Relaxed structures: Pca21 CoAsS(120) on Fm-3m Li2O(111)

1 cell of CoAsS(120) on 8 of Li2O(111), with [001] along [1-21]; the film is strained by +4.1% and +0.9% in the plane and −1.1% along its normal. The learned potential PET-MAD placed the film on the substrate, for up to three pairs of terminations. DFT then relaxed up to 6 Å on each side of the interface, with the rest of the substrate held and the rest of the film rigid, and the same atoms of each slab alone.

The interface (36 As, 36 Co, 112 Li, 56 O and 36 S atoms), relaxed in r2SCAN+rVV10:
276
Lattice="0 5.5906 0 -12.9109 0 0 0 0 56" pbc="T T F"
Li -12.909 1.861 7.395
Li -9.681 1.861 7.395
Li -6.454 1.861 7.395
Li -3.226 1.861 7.395
Li -11.295 4.657 7.395
Li -8.067 4.657 7.395
Li -4.84 4.657 7.395
Li -1.612 4.657 7.395
O -11.295 2.794 8.022
O -8.067 2.794 8.022
O -4.839 2.794 8.022
O -1.611 2.794 8.022
O -12.908 5.589 8.022
O -9.681 5.589 8.022
O -6.453 5.589 8.022
O -3.225 5.589 8.022
Li -11.293 0.932 8.681
Li -8.065 0.932 8.681
Li -4.837 0.932 8.681
Li -1.61 0.932 8.681
Li -12.907 3.727 8.681
Li -9.679 3.727 8.681
Li -6.451 3.727 8.681
Li -3.223 3.727 8.681
Li -11.297 2.793 9.993
Li -8.069 2.793 9.993
Li -4.841 2.793 9.993
Li -1.613 2.793 9.993
Li -9.683 5.588 9.993
Li -6.455 5.588 9.993
Li -3.227 5.588 9.993
Li 0 5.588 9.993
O -11.292 0.931 10.65
O -8.065 0.931 10.65
O -4.837 0.931 10.65
O -1.609 0.931 10.65
O -12.906 3.726 10.65
O -9.679 3.726 10.65
O -6.451 3.726 10.65
O -3.223 3.726 10.65
Li -9.682 1.862 11.296
Li -6.454 1.862 11.296
Li -3.227 1.862 11.296
Li 0.001 1.862 11.296
Li -11.296 4.657 11.296
Li -8.068 4.657 11.296
Li -4.84 4.657 11.296
Li -1.613 4.657 11.296
Li -11.297 0.932 12.602
Li -8.069 0.932 12.602
Li -4.842 0.932 12.602
Li -1.614 0.932 12.602
Li -9.683 3.727 12.602
Li -6.455 3.727 12.602
Li -3.228 3.727 12.602
Li 0 3.727 12.602
O -9.683 1.864 13.261
O -6.455 1.864 13.261
O -3.228 1.864 13.261
O 0 1.864 13.261
O -11.297 4.659 13.261
O -8.069 4.659 13.261
O -4.842 4.659 13.261
O -1.614 4.659 13.261
Li -9.683 0 13.92
Li -6.455 0 13.92
Li -3.228 0 13.92
Li 0 0 13.92
Li -11.297 2.795 13.92
Li -8.069 2.795 13.92
Li -4.842 2.795 13.92
Li -1.614 2.795 13.92
Li -9.683 1.864 15.237
Li -6.455 1.864 15.237
Li -3.228 1.864 15.237
Li 0 1.864 15.237
Li -11.297 4.659 15.237
Li -8.069 4.659 15.237
Li -4.842 4.659 15.237
Li -1.614 4.659 15.237
O -9.683 0 15.896
O -6.455 0 15.896
O -3.228 0 15.896
O 0 0 15.896
O -11.297 2.795 15.896
O -8.069 2.795 15.896
O -4.842 2.795 15.896
O -1.614 2.795 15.896
Li -11.297 0.932 16.555
Li -8.069 0.932 16.555
Li -4.842 0.932 16.555
Li -1.614 0.932 16.555
Li -9.683 3.727 16.555
Li -6.455 3.727 16.555
Li -3.228 3.727 16.555
Li 0 3.727 16.555
Li -9.683 0 17.873
Li -6.455 0 17.873
Li -3.228 0 17.873
Li 0 0 17.873
Li -11.297 2.795 17.873
Li -8.069 2.795 17.873
Li -4.842 2.795 17.873
Li -1.614 2.795 17.873
O -11.297 0.932 18.532
O -8.069 0.932 18.532
O -4.842 0.932 18.532
O -1.614 0.932 18.532
O -9.683 3.727 18.532
O -6.455 3.727 18.532
O -3.228 3.727 18.532
O 0 3.727 18.532
Li -9.683 1.864 19.191
Li -6.455 1.864 19.191
Li -3.228 1.864 19.191
Li 0 1.864 19.191
Li -11.297 4.659 19.191
Li -8.069 4.659 19.191
Li -4.842 4.659 19.191
Li -1.614 4.659 19.191
Li -11.302 0.929 20.501
Li -8.093 0.94 20.499
Li -4.812 0.939 20.496
Li -1.608 0.942 20.495
Li -9.688 3.72 20.504
Li -6.454 3.699 20.504
Li -3.216 3.733 20.507
Li -0.006 3.737 20.495
O -9.682 1.861 21.135
O -3.218 1.874 21.13
O -0.004 1.868 21.144
O -11.295 4.661 21.145
O -1.612 4.666 21.148
O -6.458 1.83 21.173
O -8.044 4.663 21.184
O -4.861 4.676 21.167
Li -6.453 5.579 21.693
Li -3.201 0.021 21.818
Li -0.011 0.01 21.821
Li -11.324 2.804 21.791
Li -8.067 2.794 21.825
Li -4.832 2.791 21.799
Li -1.598 2.812 21.82
Li -9.685 5.566 21.818
Li -9.744 1.842 23.068
Li -3.193 1.902 23.109
Li -0.005 1.87 23.143
Li -11.334 4.666 23.134
Li -6.437 1.839 23.185
Li -4.766 4.644 23.158
Li -8.064 4.663 23.23
Li -1.603 4.667 23.159
O -11.301 2.778 23.725
O -8.079 2.777 23.74
O -4.806 2.81 23.676
O -9.7 0.001 23.77
O -3.208 0.03 23.752
O -0.001 0.005 23.795
O -1.606 2.811 23.802
O -6.52 5.56 24.236
Li -9.704 3.691 24.342
Li -11.322 0.929 24.48
Li -8.261 1.03 24.501
Li -4.678 0.988 24.532
Li -1.603 0.952 24.483
Li -6.392 3.608 24.477
Li -12.903 3.724 24.505
Li -3.204 3.756 24.522
S -5.93 2.018 26.341
Co -6.622 5.571 26.29
As -7.926 3.673 26.747
As -10.574 3.894 26.741
S -4.653 4.78 26.804
Co -4.491 2.819 27.705
Co -10.681 0.04 28.058
S -10.437 2.224 28.401
As -7.24 0.702 28.504
As -3.96 0.656 28.471
S -0.865 2.057 28.534
Co -1.7 0.051 28.914
Co -8.223 2.85 28.898
As -2.633 3.465 29.053
S -12.451 4.89 29.146
S -9.037 4.952 29.191
As -5.98 3.5 29.265
Co -12.119 2.817 29.968
Co -5.612 0.038 30.123
As -11.801 0.677 30.908
As -2.154 0.702 31.033
S -8.617 2.154 31.014
S -5.337 2.15 30.967
Co -9.472 0.032 31.258
Co -3.1 2.825 31.316
As -10.456 3.478 31.553
As -0.806 3.472 31.607
S -3.964 4.946 31.573
S -7.236 4.961 31.64
Co -6.955 2.821 32.456
Co -0.496 0.033 32.57
As -6.643 0.679 33.401
S -0.201 2.16 33.397
As -9.916 0.686 33.458
S -3.47 2.158 33.458
Co -4.329 0.03 33.707
Co -10.875 2.821 33.78
As -5.29 3.483 34.029
S -11.74 4.953 34.027
As -8.561 3.476 34.079
S -2.093 4.954 34.083
Co -1.793 2.821 34.911
Co -8.245 0.033 35.025
As -4.754 0.686 35.913
As -1.481 0.679 35.856
S -11.218 2.158 35.913
S -7.95 2.16 35.852
Co -12.078 0.03 36.162
Co -5.713 2.821 36.234
As -3.399 3.476 36.534
As -0.128 3.483 36.484
S -9.842 4.954 36.538
S -6.578 4.953 36.482
Co -9.542 2.821 37.366
Co -3.083 0.033 37.48
As -9.23 0.679 38.311
S -2.788 2.16 38.307
As -12.503 0.686 38.368
S -6.056 2.158 38.368
Co -6.916 0.03 38.617
Co -0.55 2.821 38.689
As -7.877 3.483 38.939
S -1.416 4.953 38.936
As -11.148 3.476 38.989
S -4.68 4.954 38.993
Co -4.379 2.821 39.821
Co -10.832 0.033 39.934
As -7.341 0.686 40.823
As -4.068 0.679 40.766
S -10.537 2.16 40.762
S -0.894 2.158 40.823
Co -1.754 0.03 41.071
Co -8.299 2.821 41.144
As -5.986 3.476 41.444
As -2.715 3.483 41.393
S -12.429 4.954 41.448
S -9.165 4.953 41.391
Co -12.128 2.821 42.276
Co -5.67 0.033 42.389
S -5.391 2.158 43.201
As -11.819 0.676 43.25
As -2.165 0.677 43.288
S -8.66 2.143 43.274
Co -9.508 0.031 43.524
Co -3.156 2.819 43.575
As -10.465 3.496 43.826
S -4.005 4.947 43.812
S -7.315 4.939 43.867
As -0.825 3.458 43.955
Co -7.018 2.843 44.681
Co -0.515 0.022 44.893
As -6.681 0.71 45.585
S -3.579 2.148 45.635
As -9.978 0.711 45.813
S -0.228 2.113 45.776
Co -4.417 0.051 45.879
Co -10.928 2.875 45.94
As -5.369 3.541 46.218
S -11.746 4.879 46.288
As -8.647 3.518 46.404
S -2.18 4.939 46.44
Co -2.04 2.739 46.939
Co -8.132 0.096 47.218
As -4.902 0.877 48.011
S -7.917 2.081 48.071
As -2.297 0.907 48.191
Co -5.939 2.91 48.286
S -6.594 4.906 48.692

The strained slab of Pca21 CoAsS(120) alone (36 As, 36 Co and 36 S atoms), relaxed in r2SCAN+rVV10:
108
Lattice="0 5.5906 0 -12.9109 0 0 0 0 35.84" pbc="T T F"
S -6.011 2.05 6.667
Co -6.692 0.059 7.048
As -10.404 3.676 7.106
As -7.832 3.631 7.276
S -4.708 4.842 7.274
Co -4.51 2.858 8.119
Co -10.577 5.536 8.39
As -3.979 0.689 8.932
S -10.419 2.158 8.9
S -0.875 2.065 9.031
As -7.263 0.734 9.118
Co -1.71 0.066 9.398
Co -8.209 2.849 9.436
As -2.645 3.48 9.534
S -12.398 4.897 9.583
As -5.956 3.502 9.748
S -9.04 4.941 9.7
Co -12.106 2.813 10.447
Co -5.597 0.041 10.632
As -11.8 0.667 11.384
As -2.15 0.705 11.52
S -8.619 2.156 11.534
S -5.319 2.153 11.463
Co -9.478 0.024 11.76
Co -3.099 2.828 11.806
As -10.458 3.475 12.051
As -0.795 3.471 12.092
S -3.956 4.948 12.07
S -7.229 4.952 12.145
Co -6.95 2.82 12.951
Co -0.492 0.032 13.065
As -6.638 0.678 13.896
S -0.196 2.159 13.892
As -9.911 0.685 13.953
S -3.465 2.156 13.953
Co -4.324 0.029 14.202
Co -10.87 2.82 14.274
As -5.286 3.482 14.524
S -11.735 4.952 14.522
As -8.556 3.474 14.574
S -2.088 4.953 14.578
Co -1.788 2.82 15.406
Co -8.241 0.032 15.52
S -7.945 2.159 16.347
As -4.749 0.685 16.408
As -1.476 0.678 16.351
S -11.214 2.156 16.408
Co -12.073 0.029 16.657
Co -5.708 2.82 16.729
As -3.394 3.474 17.029
As -0.123 3.482 16.979
S -9.837 4.953 17.033
S -6.573 4.952 16.977
Co -9.537 2.82 17.861
Co -3.079 0.032 17.974
As -9.225 0.678 18.806
S -2.783 2.159 18.802
As -12.498 0.685 18.863
S -6.052 2.156 18.863
Co -6.911 0.029 19.111
Co -0.546 2.82 19.184
As -7.872 3.482 19.434
S -1.411 4.952 19.431
As -11.143 3.474 19.484
S -4.675 4.953 19.488
Co -4.375 2.82 20.316
Co -10.827 0.032 20.429
As -7.336 0.685 21.318
As -4.063 0.678 21.261
S -10.532 2.159 21.257
S -0.889 2.156 21.318
Co -1.749 0.029 21.566
Co -8.295 2.82 21.639
As -5.981 3.474 21.939
As -2.71 3.482 21.888
S -12.424 4.953 21.943
S -9.16 4.952 21.886
Co -12.124 2.82 22.77
Co -5.665 0.032 22.884
As -11.814 0.675 23.745
S -5.386 2.156 23.696
As -2.16 0.675 23.783
S -8.655 2.142 23.768
Co -9.504 0.029 24.019
Co -3.151 2.818 24.07
As -10.46 3.495 24.321
S -4 4.945 24.307
S -7.31 4.938 24.362
As -0.821 3.457 24.45
Co -7.014 2.842 25.175
Co -0.51 0.02 25.388
As -6.676 0.709 26.08
S -3.574 2.147 26.13
As -9.974 0.71 26.308
S -0.223 2.112 26.271
Co -4.412 0.05 26.374
Co -10.923 2.873 26.434
As -5.365 3.54 26.713
S -11.742 4.878 26.783
As -8.642 3.517 26.899
S -2.176 4.937 26.935
Co -2.035 2.738 27.434
Co -8.127 0.095 27.713
As -4.897 0.876 28.506
S -7.912 2.079 28.566
As -2.293 0.905 28.686
Co -5.935 2.909 28.781
S -6.59 4.905 29.187
